Relaxed structures: F-43m ZnS(110) on R-3m KTbS2(10-11)

6 cells of ZnS(110) on 4 of KTbS2(10-11), with [1-10] along [01-1-1]; the film is strained by +1.1% and −3.7% in the plane and +1.6% along its normal. The learned potential PET-MAD placed the film on the substrate, for up to three pairs of terminations. DFT then relaxed up to 6 Å on each side of the interface, with the rest of the substrate held and the rest of the film rigid, and the same atoms of each slab alone.

The interface (24 K, 108 S, 24 Tb and 60 Zn atoms), relaxed in r2SCAN+rVV10:
216
Lattice="-2.0191 7.3692 0 -14.1339 -7.3692 0 0 0 53.76" pbc="T T F"
K -12.139 -3.04 6.675
K -6.082 4.33 6.675
S -14.098 -0.859 7.509
S -6.022 -0.859 7.509
S -10.13 -0.922 7.55
S -2.054 -0.922 7.55
Tb -14.149 -6.958 8.578
Tb -8.092 0.411 8.578
Tb -12.101 0.489 8.626
Tb -4.024 0.489 8.626
S -12.135 -5.093 9.303
S -6.077 2.276 9.303
S -10.076 2.213 9.364
S -1.999 2.213 9.364
K -14.176 -2.814 10.057
K -10.052 -2.83 10.077
K -6.099 -2.814 10.057
K -3.995 4.539 10.077
S -12.125 -0.498 11.073
S -8.066 -0.498 11.063
S -4.049 -0.498 11.073
S -2.008 6.871 11.063
Tb -12.117 -6.141 11.895
Tb -10.091 1.21 11.902
Tb -6.06 1.228 11.895
Tb -2.015 1.21 11.902
S -14.134 -4.519 12.808
S -10.096 -4.519 12.808
S -8.076 2.85 12.808
S -4.038 2.85 12.808
K -12.115 -2.213 13.619
K -8.077 -2.213 13.619
K -6.057 5.156 13.619
K -2.019 5.156 13.619
S -14.134 0.093 14.431
S -10.096 0.093 14.431
S -6.057 0.093 14.431
S -2.019 0.093 14.431
Tb -14.134 -5.621 15.346
Tb -12.115 1.748 15.346
Tb -8.077 1.748 15.346
Tb -4.038 1.748 15.346
S -12.115 -3.966 16.262
S -8.076 -3.966 16.262
S -6.057 3.403 16.262
S -2.019 3.403 16.262
K -14.134 -1.66 17.073
K -10.096 -1.66 17.073
K -6.057 -1.66 17.073
K -4.038 5.71 17.073
S -14.134 -6.723 17.884
S -12.115 0.646 17.884
S -8.076 0.646 17.884
S -4.038 0.646 17.884
Tb -12.115 -5.068 18.799
Tb -10.096 2.302 18.799
Tb -6.057 2.301 18.799
Tb -2.019 2.301 18.799
S -14.134 -3.413 19.715
S -10.096 -3.413 19.715
S -8.076 3.957 19.715
S -4.038 3.957 19.715
K -12.115 -1.107 20.526
K -8.077 -1.107 20.526
K -4.038 -1.107 20.526
K -2.019 6.263 20.526
S -12.115 -6.17 21.337
S -10.096 1.2 21.337
S -6.057 1.2 21.337
S -2.019 1.2 21.337
Tb -14.135 -4.532 22.231
Tb -10.095 -4.535 22.233
Tb -8.075 2.839 22.251
Tb -4.034 2.828 22.25
S -12.115 -2.821 23.039
S -8.076 -2.828 23.09
S -2.035 4.546 23.143
S -6.031 4.549 23.195
K -14.152 -0.475 24.021
K -10.071 -0.477 24.013
K -6.132 -0.531 24.056
K -1.934 -0.523 24.171
S -14.13 -5.565 24.795
S -12.115 1.783 24.83
S -8.089 1.795 24.793
S -4.007 1.774 24.796
Tb -12.119 -3.763 25.502
Tb -8.121 -3.758 25.575
Tb -6.113 3.453 25.611
Tb -1.902 3.555 25.598
S -10.158 -2.302 26.437
S -14.087 -2.296 26.481
S -6.062 -2.491 26.642
S -3.982 4.7 26.974
K -4.265 -0.172 27.16
K -12.099 -0.111 27.43
Zn -4.207 4.229 29.267
S -14.973 -0.49 29.448
S -4.848 1.975 29.448
S -14.013 -4.286 29.461
S -8.892 -3.019 29.512
S -9.831 0.74 29.478
S -3.894 -1.649 29.701
Zn -13.539 -2.155 29.933
Zn -8.343 -0.902 29.974
Zn -9.329 2.876 30.041
Zn -12.498 -5.779 30.136
Zn -3.368 0.457 30.217
Zn -11.062 0.436 31.441
Zn -5.98 1.731 31.44
S -2.841 4.412 31.361
Zn -1.999 6.546 31.443
Zn -10.066 -3.228 31.476
S -11.871 -1.738 31.48
Zn -1.034 2.976 31.478
S -10.814 -5.416 31.585
Zn -5.034 -1.981 31.604
S -6.798 -0.454 31.579
S -7.768 3.199 31.619
S -1.688 0.767 31.652
S -13.877 -4.154 33.441
S -14.893 -0.505 33.434
S -9.86 0.73 33.437
S -4.777 1.982 33.446
Zn -3.968 4.16 33.391
Zn -12.126 -5.687 33.504
S -8.834 -2.938 33.453
Zn -13.098 -1.979 33.468
S -3.743 -1.717 33.509
Zn -8.072 -0.751 33.49
Zn -3.028 0.469 33.518
Zn -9.091 2.91 33.504
S -10.83 -5.397 35.394
Zn -10.07 -3.218 35.394
Zn -5.022 -1.99 35.394
S -11.84 -1.712 35.394
S -6.792 -0.484 35.394
Zn -11.08 0.467 35.394
S -1.744 0.744 35.394
Zn -6.032 1.695 35.394
Zn -0.984 2.923 35.394
S -7.801 3.201 35.394
S -2.754 4.429 35.394
Zn -1.993 6.608 35.394
Zn -12.089 -5.674 37.323
S -13.859 -4.169 37.322
S -8.811 -2.94 37.322
Zn -13.099 -1.99 37.323
S -3.763 -1.712 37.322
Zn -8.051 -0.762 37.323
S -14.868 -0.484 37.322
Zn -3.003 0.467 37.323
S -9.82 0.744 37.322
S -4.773 1.972 37.322
Zn -9.06 2.923 37.323
Zn -4.013 4.151 37.323
S -10.83 -5.397 39.251
Zn -10.07 -3.218 39.251
Zn -5.022 -1.99 39.251
S -11.84 -1.712 39.251
S -6.792 -0.484 39.251
Zn -11.08 0.467 39.251
S -1.744 0.744 39.251
Zn -6.032 1.695 39.251
Zn -0.984 2.923 39.251
S -7.801 3.201 39.251
S -2.754 4.429 39.251
Zn -1.993 6.608 39.251
Zn -12.089 -5.674 41.18
S -13.859 -4.169 41.18
S -8.811 -2.94 41.18
Zn -13.099 -1.99 41.18
S -3.763 -1.712 41.18
Zn -8.051 -0.762 41.18
S -14.868 -0.484 41.18
Zn -3.003 0.467 41.18
S -9.82 0.744 41.18
S -4.773 1.972 41.18
Zn -9.06 2.923 41.18
Zn -4.013 4.151 41.18
S -10.847 -5.403 43.127
Zn -10.081 -3.221 43.08
Zn -5.033 -1.993 43.08
S -11.856 -1.718 43.127
S -6.808 -0.49 43.127
Zn -11.09 0.464 43.08
S -1.76 0.738 43.127
Zn -6.043 1.692 43.08
Zn -0.995 2.92 43.08
S -7.818 3.195 43.127
S -2.77 4.423 43.127
Zn -2.004 6.605 43.08
S -13.853 -4.174 45.006
S -8.805 -2.946 45.006
S -3.757 -1.717 45.006
S -14.862 -0.489 45.006
S -9.815 0.739 45.006
S -4.767 1.967 45.006
Zn -12.075 -5.679 45.116
Zn -13.085 -1.995 45.116
Zn -8.037 -0.766 45.116
Zn -2.989 0.462 45.116
Zn -9.046 2.918 45.116
Zn -3.999 4.146 45.116
Zn -10.436 -3.303 46.538
Zn -5.389 -2.075 46.538
Zn -11.446 0.382 46.538
Zn -6.398 1.61 46.538
Zn -1.35 2.838 46.538
Zn -2.36 6.523 46.538
S -10.93 -5.418 47.099
S -11.939 -1.733 47.099
S -6.892 -0.505 47.099
S -1.844 0.723 47.099
S -7.901 3.18 47.099
S -2.853 4.408 47.099

The strained slab of F-43m ZnS(110) alone (60 S and 60 Zn atoms), relaxed in r2SCAN+rVV10:
120
Lattice="-2.0191 7.3692 0 -14.1339 -7.3692 0 0 0 30.72" pbc="T T F"
S -13.961 -4.18 6.546
S -8.912 -2.951 6.546
S -3.864 -1.723 6.547
S -14.969 -0.494 6.546
S -9.922 0.733 6.546
S -4.873 1.96 6.546
Zn -12.46 -5.747 7.106
Zn -13.469 -2.064 7.106
Zn -8.421 -0.835 7.106
Zn -3.373 0.393 7.107
Zn -9.431 2.849 7.106
Zn -4.384 4.077 7.107
Zn -10.057 -3.213 8.532
Zn -5.009 -1.985 8.533
Zn -11.066 0.472 8.532
Zn -6.018 1.699 8.533
Zn -0.971 2.928 8.531
Zn -1.979 6.613 8.532
S -10.826 -5.393 8.642
S -11.836 -1.707 8.641
S -6.788 -0.48 8.642
S -1.74 0.748 8.642
S -7.797 3.204 8.642
S -2.75 4.434 8.642
S -13.875 -4.166 10.522
S -8.826 -2.938 10.522
S -3.778 -1.709 10.522
S -14.883 -0.481 10.522
S -9.836 0.747 10.522
S -4.787 1.975 10.522
Zn -12.099 -5.668 10.568
Zn -13.108 -1.984 10.568
Zn -8.061 -0.755 10.568
Zn -3.012 0.473 10.568
Zn -9.071 2.929 10.568
Zn -4.023 4.157 10.568
S -10.824 -5.394 12.469
Zn -10.064 -3.215 12.47
Zn -5.016 -1.986 12.47
S -11.834 -1.709 12.469
S -6.786 -0.481 12.469
Zn -11.074 0.47 12.47
S -1.738 0.748 12.469
Zn -6.026 1.698 12.47
Zn -0.978 2.926 12.47
S -7.796 3.204 12.469
S -2.748 4.432 12.469
Zn -1.988 6.611 12.47
Zn -12.083 -5.671 14.398
S -13.853 -4.165 14.398
S -8.805 -2.937 14.398
Zn -13.093 -1.986 14.398
S -3.757 -1.709 14.398
Zn -8.045 -0.758 14.398
S -14.863 -0.481 14.398
Zn -2.997 0.47 14.398
S -9.815 0.747 14.398
S -4.767 1.976 14.398
Zn -9.055 2.926 14.398
Zn -4.007 4.155 14.398
S -10.824 -5.394 16.327
Zn -10.064 -3.215 16.327
Zn -5.016 -1.986 16.327
S -11.834 -1.709 16.327
S -6.786 -0.481 16.327
Zn -11.074 0.47 16.327
S -1.738 0.748 16.327
Zn -6.026 1.698 16.327
Zn -0.978 2.926 16.327
S -7.796 3.204 16.327
S -2.748 4.432 16.327
Zn -1.988 6.611 16.327
Zn -12.083 -5.671 18.256
S -13.853 -4.165 18.255
S -8.805 -2.937 18.255
Zn -13.093 -1.986 18.256
S -3.757 -1.709 18.255
Zn -8.045 -0.758 18.256
S -14.863 -0.481 18.255
Zn -2.997 0.47 18.256
S -9.815 0.747 18.255
S -4.767 1.976 18.255
Zn -9.055 2.926 18.256
Zn -4.007 4.155 18.256
S -10.841 -5.399 20.203
Zn -10.075 -3.218 20.156
Zn -5.027 -1.99 20.156
S -11.85 -1.715 20.203
S -6.803 -0.487 20.203
Zn -11.085 0.467 20.156
S -1.755 0.742 20.203
Zn -6.037 1.695 20.156
Zn -0.989 2.923 20.156
S -7.812 3.198 20.203
S -2.764 4.426 20.203
Zn -1.999 6.608 20.156
S -13.847 -4.17 22.081
S -8.799 -2.942 22.081
S -3.752 -1.714 22.081
S -14.857 -0.486 22.081
S -9.809 0.742 22.081
S -4.761 1.971 22.081
Zn -12.069 -5.676 22.192
Zn -13.079 -1.991 22.192
Zn -8.031 -0.763 22.192
Zn -2.983 0.465 22.192
Zn -9.041 2.921 22.192
Zn -3.993 4.15 22.192
Zn -10.431 -3.3 23.614
Zn -5.383 -2.071 23.614
Zn -11.44 0.385 23.614
Zn -6.392 1.613 23.614
Zn -1.345 2.841 23.614
Zn -2.354 6.526 23.614
S -10.924 -5.414 24.174
S -11.934 -1.73 24.174
S -6.886 -0.501 24.174
S -1.838 0.727 24.174
S -7.895 3.183 24.174
S -2.848 4.411 24.174
